Relaxed point defects in Zr3Sn7O20 (P2/c)

Each is one defect in a periodic cell, named by the atoms that it adds and removes. Nearby atoms may have rearranged, and its site needn't be the most stable one. Unless it was free, the lattice is the bulk crystal's, which may come from another functional.

One Zr vacancy (O160Sn56Zr23, charge -3, atomic moments summing to 0.8 μB), loosely relaxed in r2SCAN:
239
Lattice="0 11.4716 0 0.0404 5.7358 -10.4876 -24.0839 0 0.0497" pbc="T T T"
O -1.149 8.403 -10.465
O -5.903 10.891 -10.214
O -1.353 13.738 -10.16
O -5.891 16.627 -10.222
O -6.119 7.982 -10.098
O -15.464 10.867 -10.067
O -6.115 13.719 -10.091
O -15.46 16.6 -10.065
O -1.247 16.57 -10.117
O -15.688 7.995 -10.004
O -10.912 7.996 -10.05
O -10.727 10.856 -10.043
O -1.13 10.988 -10.036
O -20.493 13.707 -9.959
O -15.694 13.727 -9.998
O -10.911 13.731 -10.049
O -10.729 16.593 -10.043
O -20.54 7.97 -9.896
O -20.312 10.828 -9.899
O -20.257 16.559 -9.919
Sn -4.751 6.691 -9.294
Sn -2.358 9.543 -9.294
Sn -4.75 12.416 -9.29
Sn -14.382 6.699 -9.165
Sn -12.007 9.558 -9.153
Zr -7.182 9.63 -9.216
Sn -14.383 12.434 -9.164
Zr 0.035 12.573 -9.176
Sn -12.007 15.293 -9.153
Sn -2.429 15.28 -9.239
Zr -7.179 15.371 -9.215
Sn -9.633 6.698 -9.141
Zr -16.831 9.632 -9.089
Sn -9.632 12.433 -9.142
Sn -21.583 15.284 -9.065
Zr -16.834 15.373 -9.091
Sn -19.264 6.694 -9.011
Sn -21.656 9.544 -9.012
Sn -19.262 12.418 -9.016
O -3.757 5.083 -8.387
O -3.475 7.968 -8.409
O -3.701 10.825 -8.405
O -13.284 5.122 -8.262
O -13.103 7.996 -8.256
O -8.325 7.993 -8.303
O -13.286 10.857 -8.262
O -22.886 10.99 -8.276
O -13.103 13.732 -8.256
O -8.319 13.725 -8.308
O -3.52 13.704 -8.344
O -22.762 5.102 -8.181
O -8.553 5.128 -8.24
O -17.893 7.982 -8.208
O -8.549 10.866 -8.237
O -17.898 13.721 -8.215
O -18.124 5.156 -8.084
O -18.109 10.893 -8.091
O -22.662 13.742 -8.146
O -22.865 8.417 -7.833
O -5.904 6.335 -7.589
O -5.888 12.055 -7.581
O -1.26 14.868 -7.58
O -6.11 9.218 -7.481
O -1.407 9.259 -7.502
O -1.029 12.045 -7.467
O -6.132 14.959 -7.472
O -15.469 6.348 -7.444
O -10.739 6.351 -7.423
O -15.704 9.218 -7.377
O -10.921 9.213 -7.428
O -15.467 12.085 -7.44
O -10.738 12.087 -7.423
O -10.922 14.948 -7.428
O -15.704 14.959 -7.379
O -1.244 6.227 -7.314
O -20.324 6.387 -7.275
O -20.441 9.211 -7.314
O -20.312 12.102 -7.279
O -20.453 14.916 -7.332
Zr -24.002 4.845 -6.704
Sn -4.745 10.503 -6.664
Sn -2.342 13.338 -6.661
Sn -4.781 4.78 -6.649
Zr -7.199 7.579 -6.591
Sn -2.406 7.668 -6.64
Zr -23.929 10.311 -6.639
Zr -7.193 13.302 -6.597
Sn -14.389 4.778 -6.544
Sn -9.643 4.774 -6.521
Zr -16.845 7.571 -6.466
Sn -12.016 7.651 -6.531
Sn -14.393 10.511 -6.542
Sn -9.643 10.512 -6.52
Zr -16.838 13.321 -6.473
Sn -12.018 13.385 -6.532
Sn -19.289 4.781 -6.39
Sn -21.66 7.683 -6.401
Sn -19.261 10.519 -6.383
Sn -21.643 13.398 -6.414
O -3.512 3.462 -5.789
O -3.739 6.37 -5.766
O -3.691 12.081 -5.776
O -8.337 3.474 -5.686
O -8.329 9.222 -5.684
O -3.539 9.194 -5.71
O -17.914 3.491 -5.581
O -13.113 3.477 -5.636
O -8.566 6.343 -5.618
O -22.933 6.353 -5.562
O -13.292 6.35 -5.639
O -17.897 9.222 -5.578
O -13.112 9.212 -5.634
O -22.914 12.041 -5.628
O -13.294 12.086 -5.639
O -8.561 12.076 -5.614
O -22.736 3.479 -5.542
O -18.143 6.32 -5.465
O -18.133 12.07 -5.474
O -22.698 9.231 -5.394
O -5.921 5.146 -4.958
O -5.896 10.88 -4.966
O -1.071 5.097 -4.873
O -6.138 7.989 -4.853
O -1.33 7.952 -4.89
O -1.032 10.793 -4.916
O -6.124 13.718 -4.864
O -1.351 13.665 -4.91
O -15.479 5.129 -4.826
O -10.748 5.12 -4.801
O -15.711 7.984 -4.756
O -10.931 7.996 -4.806
O -15.478 10.862 -4.82
O -10.749 10.855 -4.801
O -15.713 13.73 -4.757
O -10.933 13.729 -4.806
O -20.357 5.107 -4.658
O -20.506 8.009 -4.684
O -20.521 13.745 -4.7
O -20.318 10.843 -4.641
Sn -2.414 3.819 -4.089
Zr -7.215 3.887 -3.974
Sn -4.774 6.709 -4.035
Zr -7.202 9.639 -3.969
Sn -2.344 9.556 -4.016
Sn -4.759 12.426 -4.047
Sn -12.027 3.821 -3.91
Sn -14.398 6.694 -3.92
Sn -9.652 6.697 -3.896
Zr 0.004 6.674 -3.891
Sn -12.028 9.557 -3.909
Zr -24.053 12.397 -3.927
Sn -14.403 12.434 -3.922
Sn -9.656 12.429 -3.897
Sn -21.709 3.818 -3.801
Zr -16.853 3.905 -3.849
Sn -19.296 6.692 -3.77
Zr -16.839 9.624 -3.843
Sn -19.281 12.446 -3.781
Sn -21.641 9.56 -3.725
O -3.735 5.106 -3.177
O -3.698 10.842 -3.158
O -8.342 2.246 -3.063
O -3.551 2.272 -3.131
O -8.341 7.991 -3.061
O -3.535 8.009 -3.118
O -17.915 2.254 -2.965
O -13.124 2.26 -3.012
O -13.304 5.12 -3.017
O -8.575 5.125 -2.997
O -17.929 7.983 -2.955
O -13.122 7.994 -3.012
O -13.305 10.856 -3.017
O -8.574 10.864 -2.991
O -22.728 2.219 -2.929
O -23.025 5.06 -2.91
O -18.159 5.145 -2.851
O -22.703 7.931 -2.904
O -22.985 10.833 -2.944
O -18.132 10.884 -2.859
O -1.361 3.499 -2.415
O -5.911 12.055 -2.352
O -5.921 6.333 -2.343
O -1.318 9.217 -2.275
O -1.125 12.088 -2.26
O -10.941 3.476 -2.185
O -6.157 3.486 -2.238
O -15.494 6.341 -2.204
O -10.76 6.349 -2.179
O -1.137 6.308 -2.195
O -10.94 9.212 -2.184
O -6.142 9.226 -2.236
O -15.489 12.081 -2.2
O -10.763 12.085 -2.179
O -20.517 3.457 -2.107
O -15.727 3.488 -2.133
O -15.717 9.211 -2.131
O -20.317 12.107 -2.052
O -20.366 6.346 -2.042
O -20.538 9.2 -2.029
Zr -7.21 1.833 -1.351
Sn -2.395 1.943 -1.416
Sn -4.791 4.781 -1.434
Sn -2.409 7.664 -1.407
Sn -4.766 10.514 -1.427
Sn -12.038 1.915 -1.287
Sn -14.412 4.777 -1.298
Sn -9.661 4.774 -1.275
Sn -12.036 7.649 -1.287
Zr -7.216 7.583 -1.344
Sn -14.411 10.511 -1.297
Sn -9.665 10.512 -1.273
Zr -16.856 1.845 -1.227
Sn -21.655 1.929 -1.177
Zr -0.12 4.584 -1.183
Sn -19.311 4.767 -1.154
Sn -21.709 7.607 -1.154
Zr -16.862 7.568 -1.221
Sn -19.272 10.519 -1.168
Zr -0.045 10.592 -1.112
O -22.826 0.509 -0.486
O -3.731 0.647 -0.541
O -3.609 3.474 -0.503
O -3.742 6.365 -0.54
O -3.602 9.177 -0.486
O -13.316 0.616 -0.395
O -8.587 0.611 -0.374
O -13.132 3.478 -0.391
O -8.351 3.48 -0.44
O -23.026 6.314 -0.353
O -8.588 6.347 -0.377
O -13.317 6.352 -0.395
O -13.131 9.212 -0.391
O -8.351 9.221 -0.437
O -22.646 3.528 -0.317
O -17.946 3.482 -0.336
O -17.923 9.223 -0.345
O -18.15 0.601 -0.228
O -18.167 6.32 -0.238
O -22.788 9.139 -0.238

One Sn vacancy (O160Sn55Zr24, charge -4), loosely relaxed in r2SCAN:
239
Lattice="0 11.4716 0 0.0404 5.7358 -10.4876 -24.0839 0 0.0497" pbc="T T T"
O -5.889 10.892 -10.189
O -5.883 16.617 -10.19
O -20.389 7.988 -10.062
O -10.903 8 -10.053
O -6.114 7.985 -10.088
O -1.393 7.976 -10.118
O -15.425 10.845 -10.056
O -1.131 10.874 -10.096
O -6.112 13.726 -10.087
O -1.323 13.736 -10.137
O -15.445 16.586 -10.06
O -1.086 16.603 -10.087
O -15.663 7.99 -10.025
O -10.72 10.852 -10.032
O -20.337 10.979 -10.027
O -15.674 13.738 -10.015
O -10.903 13.736 -10.05
O -10.719 16.589 -10.031
O -20.479 13.781 -9.943
O -20.309 16.583 -9.925
Sn -4.75 6.695 -9.272
Sn -2.406 9.567 -9.261
Sn -4.748 12.447 -9.264
Sn -2.359 15.298 -9.25
Sn -14.393 6.69 -9.163
Sn -12.017 9.556 -9.15
Zr -7.187 9.635 -9.202
Sn -14.391 12.435 -9.172
Sn -12.017 15.295 -9.15
Zr -7.189 15.372 -9.201
Sn -9.64 6.701 -9.134
Zr -23.957 6.876 -9.142
Zr -16.844 9.637 -9.101
Zr -23.997 12.417 -9.069
Sn -19.292 12.368 -9.065
Sn -9.639 12.434 -9.134
Sn -21.611 15.313 -9.05
Zr -16.863 15.368 -9.107
Sn -19.298 6.762 -9.034
O -3.7 5.111 -8.377
O -3.719 10.853 -8.378
O -22.951 5.132 -8.257
O -13.277 5.121 -8.25
O -13.091 7.984 -8.262
O -8.317 7.989 -8.298
O -3.561 8.015 -8.333
O -13.265 10.87 -8.253
O -13.094 13.726 -8.262
O -8.317 13.725 -8.299
O -3.533 13.757 -8.331
O -8.548 5.134 -8.226
O -17.841 7.966 -8.234
O -8.548 10.868 -8.227
O -23.035 10.962 -8.171
O -17.922 13.708 -8.244
O -18.137 5.158 -8.123
O -18.091 10.891 -8.089
O -22.717 13.776 -8.149
O -22.904 7.98 -7.988
O -5.895 6.327 -7.567
O -5.895 12.07 -7.563
O -1.114 6.342 -7.497
O -6.127 9.231 -7.461
O -1.385 9.237 -7.522
O -6.122 14.964 -7.464
O -1.327 14.968 -7.498
O -15.459 6.345 -7.436
O -10.732 6.355 -7.412
O -15.677 9.215 -7.396
O -10.914 9.206 -7.429
O -15.458 12.09 -7.444
O -10.73 12.092 -7.411
O -1.145 12.092 -7.443
O -15.72 14.949 -7.396
O -10.914 14.945 -7.428
O -20.373 6.313 -7.332
O -20.336 9.069 -7.265
O -20.303 12.117 -7.284
O -20.516 14.949 -7.333
Sn -4.758 4.777 -6.647
Zr -7.2 7.576 -6.581
Sn -2.384 7.647 -6.647
Zr -23.976 10.415 -6.592
Sn -4.761 10.512 -6.639
Zr -7.202 13.313 -6.578
Sn -2.391 13.397 -6.615
Zr -24.021 4.789 -6.533
Sn -14.417 4.761 -6.547
Sn -9.65 4.775 -6.512
Zr -16.843 7.595 -6.476
Sn -12.031 7.646 -6.527
Sn -21.602 7.747 -6.503
Sn -14.396 10.516 -6.549
Sn -9.651 10.508 -6.513
Zr -16.889 13.292 -6.503
Sn -12.027 13.385 -6.531
Sn -19.28 4.788 -6.434
Sn -19.307 10.475 -6.434
Sn -21.629 13.379 -6.444
O -3.704 6.361 -5.755
O -8.328 3.487 -5.676
O -3.532 3.477 -5.708
O -8.33 9.219 -5.674
O -3.541 9.198 -5.714
O -3.72 12.103 -5.748
O -22.722 3.482 -5.555
O -17.924 3.484 -5.611
O -13.11 3.476 -5.64
O -13.287 6.334 -5.636
O -8.559 6.341 -5.604
O -22.937 6.37 -5.602
O -17.866 9.228 -5.586
O -13.101 9.219 -5.642
O -22.951 12.093 -5.608
O -13.285 12.083 -5.634
O -8.559 12.076 -5.605
O -18.147 6.328 -5.502
O -22.721 9.215 -5.462
O -18.146 12.038 -5.483
O -1.093 5.125 -4.861
O -5.899 5.151 -4.945
O -1.331 7.982 -4.909
O -5.905 10.881 -4.94
O -1.093 10.855 -4.856
O -1.339 13.725 -4.873
O -15.481 5.111 -4.818
O -10.741 5.115 -4.79
O -15.689 7.984 -4.766
O -10.926 7.998 -4.807
O -6.13 7.986 -4.846
O -15.463 10.856 -4.823
O -10.74 10.852 -4.789
O -15.728 13.712 -4.788
O -10.924 13.734 -4.81
O -6.132 13.723 -4.843
O -20.339 5.093 -4.697
O -20.549 7.964 -4.666
O -20.352 10.841 -4.669
O -20.5 13.735 -4.743
Sn -2.384 3.837 -4.003
Zr -7.208 3.902 -3.961
Sn -4.762 6.709 -4.025
Zr -7.213 9.632 -3.957
Sn -2.378 9.564 -4.022
Sn -4.773 12.434 -4.018
Sn -12.036 3.818 -3.91
Zr -16.877 3.876 -3.857
Zr -24.024 6.746 -3.882
Sn -14.406 6.684 -3.925
Sn -9.661 6.698 -3.89
Zr -16.852 9.63 -3.856
Sn -12.039 9.558 -3.907
Zr -24.042 12.443 -3.891
Sn -14.42 12.438 -3.93
Sn -9.66 12.434 -3.891
Sn -21.644 3.794 -3.817
Sn -19.283 6.676 -3.795
Sn -21.626 9.532 -3.771
Sn -19.297 12.415 -3.795
O -8.336 2.253 -3.057
O -3.55 2.272 -3.1
O -3.724 5.117 -3.137
O -8.338 7.987 -3.054
O -3.54 8.017 -3.099
O -3.712 10.85 -3.134
O -22.667 2.177 -2.984
O -17.922 2.226 -2.978
O -13.115 2.252 -3.021
O -22.976 5.092 -3.001
O -13.291 5.121 -3.013
O -8.568 5.132 -2.983
O -17.909 7.97 -2.988
O -13.11 7.984 -3.02
O -22.985 10.815 -2.97
O -13.292 10.868 -3.015
O -8.568 10.869 -2.982
O -18.171 5.116 -2.867
O -22.731 7.985 -2.86
O -18.152 10.87 -2.87
O -1.369 3.493 -2.272
O -5.914 6.335 -2.328
O -1.136 6.366 -2.274
O -1.348 9.232 -2.275
O -5.915 12.062 -2.321
O -15.708 3.475 -2.167
O -10.932 3.47 -2.189
O -6.145 3.494 -2.223
O -15.476 6.34 -2.203
O -10.751 6.354 -2.168
O -15.698 9.222 -2.153
O -10.931 9.209 -2.187
O -6.143 9.225 -2.223
O -15.482 12.085 -2.203
O -10.751 12.092 -2.168
O -1.1 12.094 -2.209
O -20.535 3.479 -2.124
O -20.352 6.368 -2.093
O -20.525 9.207 -2.057
O -20.368 12.084 -2.079
Sn -2.408 1.918 -1.394
Sn -4.787 4.786 -1.405
Sn -2.391 7.651 -1.384
Sn -4.775 10.507 -1.405
Zr -7.222 1.842 -1.337
Sn -12.047 1.914 -1.287
Sn -14.423 4.768 -1.304
Sn -9.671 4.773 -1.269
Zr -7.222 7.578 -1.334
Sn -12.046 7.651 -1.285
Sn -14.416 10.516 -1.301
Sn -9.67 10.511 -1.268
Zr -16.872 1.839 -1.221
Zr -24.023 4.698 -1.206
Zr -16.86 7.58 -1.238
Zr -24.059 10.464 -1.214
Sn -19.293 10.537 -1.16
Sn -21.632 1.967 -1.113
Sn -19.33 4.759 -1.127
Sn -21.623 7.619 -1.142
O -3.737 0.628 -0.52
O -22.993 3.28 -0.46
O -3.579 3.471 -0.483
O -3.738 6.371 -0.513
O -3.557 9.206 -0.475
O -22.94 0.557 -0.352
O -13.302 0.608 -0.388
O -8.579 0.607 -0.361
O -17.889 3.488 -0.367
O -13.116 3.484 -0.401
O -8.348 3.486 -0.432
O -13.304 6.346 -0.395
O -8.581 6.343 -0.363
O -23.018 6.381 -0.385
O -17.929 9.225 -0.37
O -13.116 9.222 -0.399
O -8.347 9.223 -0.432
O -18.064 6.32 -0.252
O -22.737 9.196 -0.278
O -18.115 0.556 -0.238

One Sn vacancy (O160Sn55Zr24, charge -3, atomic moments summing to 0.8 μB), loosely relaxed in r2SCAN:
239
Lattice="0 11.4716 0 0.0404 5.7358 -10.4876 -24.0839 0 0.0497" pbc="T T T"
O -5.888 10.892 -10.189
O -5.88 16.616 -10.19
O -20.377 7.992 -10.066
O -6.112 7.986 -10.09
O -1.389 7.979 -10.123
O -15.445 10.855 -10.064
O -1.124 10.873 -10.095
O -6.111 13.727 -10.09
O -1.312 13.745 -10.146
O -15.448 16.588 -10.064
O -1.075 16.609 -10.079
O -15.672 7.987 -10.017
O -10.906 7.998 -10.05
O -20.35 10.897 -9.99
O -10.724 10.855 -10.035
O -15.692 13.727 -10.008
O -10.906 13.733 -10.048
O -10.723 16.591 -10.034
O -20.5 13.722 -9.946
O -20.304 16.569 -9.925
Sn -4.753 6.695 -9.273
Sn -2.411 9.568 -9.263
Sn -4.753 12.446 -9.265
Sn -2.364 15.301 -9.255
Sn -14.383 6.689 -9.164
Zr -23.955 6.887 -9.15
Sn -12.012 9.557 -9.15
Zr -7.187 9.635 -9.203
Sn -14.386 12.434 -9.169
Sn -12.01 15.293 -9.151
Zr -7.19 15.372 -9.202
Sn -9.636 6.7 -9.134
Zr -16.821 9.622 -9.094
Zr -24.007 12.419 -9.074
Sn -9.635 12.433 -9.134
Zr -16.852 15.373 -9.109
Sn -19.283 6.747 -9.037
Sn -19.271 12.391 -9.032
Sn -21.619 15.308 -9.048
O -3.693 5.116 -8.376
O -3.714 10.857 -8.376
O -22.939 5.141 -8.251
O -13.278 5.12 -8.255
O -13.096 7.989 -8.26
O -8.317 7.99 -8.299
O -3.557 8.015 -8.338
O -13.276 10.864 -8.258
O -13.1 13.729 -8.258
O -8.317 13.726 -8.299
O -3.528 13.756 -8.339
O -8.549 5.134 -8.227
O -17.853 7.967 -8.222
O -8.549 10.868 -8.228
O -23.028 10.971 -8.172
O -17.914 13.713 -8.229
O -18.139 5.155 -8.119
O -18.122 10.874 -8.114
O -22.716 13.778 -8.149
O -22.875 7.994 -8.002
O -5.893 6.328 -7.568
O -5.892 12.071 -7.562
O -1.097 6.354 -7.498
O -6.126 9.231 -7.463
O -1.376 9.234 -7.53
O -6.12 14.964 -7.466
O -1.326 14.967 -7.504
O -15.463 6.343 -7.442
O -10.734 6.355 -7.414
O -15.684 9.215 -7.384
O -10.916 9.21 -7.427
O -15.47 12.082 -7.447
O -10.734 12.09 -7.414
O -1.138 12.097 -7.443
O -10.916 14.947 -7.427
O -15.717 14.955 -7.393
O -20.357 6.332 -7.324
O -20.34 9.081 -7.269
O -20.313 12.104 -7.287
O -20.508 14.945 -7.338
Sn -2.388 7.647 -6.652
Sn -4.761 4.778 -6.649
Zr -7.2 7.577 -6.582
Zr -23.983 10.418 -6.598
Sn -4.764 10.512 -6.641
Zr -7.202 13.315 -6.579
Sn -2.399 13.396 -6.62
Zr -24.035 4.783 -6.543
Sn -14.403 4.768 -6.547
Sn -9.647 4.777 -6.513
Zr -16.837 7.583 -6.47
Sn -12.024 7.649 -6.528
Sn -21.628 7.717 -6.488
Sn -14.39 10.515 -6.545
Sn -9.647 10.51 -6.513
Zr -16.861 13.309 -6.49
Sn -12.021 13.387 -6.531
Sn -19.278 4.787 -6.424
Sn -19.287 10.495 -6.413
Sn -21.637 13.381 -6.441
O -3.698 6.359 -5.756
O -8.329 3.487 -5.677
O -3.531 3.477 -5.714
O -8.33 9.218 -5.675
O -3.536 9.2 -5.721
O -3.716 12.099 -5.747
O -22.721 3.489 -5.561
O -17.919 3.49 -5.602
O -13.112 3.476 -5.637
O -13.291 6.342 -5.638
O -8.559 6.342 -5.605
O -22.938 6.365 -5.595
O -17.877 9.23 -5.585
O -13.105 9.217 -5.637
O -22.948 12.093 -5.603
O -13.29 12.086 -5.638
O -8.559 12.077 -5.606
O -18.15 6.329 -5.494
O -22.704 9.224 -5.481
O -18.145 12.053 -5.49
O -1.092 5.121 -4.861
O -5.896 5.15 -4.946
O -1.327 7.984 -4.915
O -5.903 10.88 -4.94
O -1.086 10.853 -4.854
O -1.337 13.727 -4.882
O -15.482 5.12 -4.824
O -10.744 5.118 -4.792
O -15.698 7.985 -4.757
O -10.927 7.996 -4.805
O -6.128 7.987 -4.849
O -15.47 10.859 -4.823
O -10.743 10.854 -4.791
O -15.72 13.717 -4.773
O -10.927 13.733 -4.807
O -6.13 13.724 -4.845
O -20.343 5.101 -4.689
O -20.537 7.975 -4.682
O -20.347 10.851 -4.67
O -20.499 13.743 -4.743
Sn -2.392 3.833 -4.005
Zr -7.208 3.902 -3.962
Sn -4.764 6.708 -4.029
Zr -7.213 9.632 -3.959
Sn -2.383 9.564 -4.025
Sn -4.776 12.433 -4.021
Sn -12.03 3.818 -3.909
Zr -16.856 3.882 -3.858
Zr -24.052 6.736 -3.879
Sn -14.4 6.688 -3.922
Sn -9.657 6.697 -3.89
Zr -16.844 9.629 -3.853
Sn -12.031 9.556 -3.906
Zr -24.054 12.446 -3.894
Sn -14.407 12.434 -3.927
Sn -9.656 12.434 -3.891
Sn -21.656 3.798 -3.821
Sn -19.287 6.68 -3.787
Sn -21.635 9.549 -3.782
Sn -19.292 12.428 -3.791
O -8.337 2.255 -3.057
O -3.546 2.269 -3.104
O -3.719 5.119 -3.135
O -8.338 7.989 -3.054
O -3.535 8.014 -3.104
O -3.707 10.852 -3.133
O -22.668 2.182 -2.982
O -17.924 2.237 -2.971
O -13.119 2.255 -3.016
O -22.975 5.093 -2.992
O -13.297 5.12 -3.015
O -8.568 5.132 -2.983
O -17.92 7.972 -2.976
O -13.116 7.989 -3.014
O -22.982 10.822 -2.965
O -13.297 10.86 -3.016
O -8.569 10.869 -2.983
O -18.164 5.126 -2.872
O -22.73 7.986 -2.889
O -18.152 10.873 -2.875
O -1.364 3.488 -2.278
O -5.911 6.337 -2.329
O -1.129 6.365 -2.261
O -1.341 9.227 -2.282
O -5.912 12.063 -2.321
O -15.713 3.476 -2.155
O -10.935 3.473 -2.186
O -6.144 3.494 -2.225
O -15.489 6.338 -2.204
O -10.755 6.352 -2.17
O -10.934 9.21 -2.183
O -6.141 9.225 -2.225
O -15.486 12.076 -2.207
O -10.754 12.09 -2.171
O -1.096 12.096 -2.204
O -20.541 3.481 -2.12
O -20.353 6.354 -2.055
O -20.525 9.205 -2.069
O -15.714 9.216 -2.139
O -20.365 12.088 -2.076
Sn -2.416 1.919 -1.394
Sn -4.791 4.788 -1.406
Sn -2.399 7.651 -1.384
Sn -4.779 10.508 -1.407
Zr -7.222 1.844 -1.338
Sn -12.041 1.915 -1.286
Sn -14.416 4.771 -1.303
Sn -9.667 4.775 -1.269
Zr -7.222 7.579 -1.336
Sn -12.04 7.65 -1.284
Sn -14.411 10.51 -1.301
Sn -9.667 10.513 -1.268
Zr -16.86 1.83 -1.227
Zr -24.029 4.685 -1.203
Sn -19.299 4.735 -1.16
Sn -21.653 7.641 -1.17
Zr -16.863 7.573 -1.233
Zr -24.075 10.467 -1.217
Sn -19.289 10.534 -1.168
Sn -21.644 1.96 -1.12
O -3.732 0.625 -0.518
O -3.575 3.474 -0.487
O -3.735 6.369 -0.511
O -3.551 9.21 -0.48
O -13.308 0.61 -0.394
O -8.58 0.608 -0.362
O -22.99 3.271 -0.439
O -17.896 3.487 -0.357
O -13.124 3.481 -0.395
O -8.349 3.485 -0.432
O -13.313 6.35 -0.397
O -8.581 6.344 -0.364
O -22.992 6.365 -0.381
O -17.941 9.216 -0.361
O -13.124 9.215 -0.393
O -8.348 9.222 -0.433
O -22.931 0.552 -0.348
O -18.134 6.315 -0.25
O -22.731 9.2 -0.282
O -18.116 0.555 -0.239
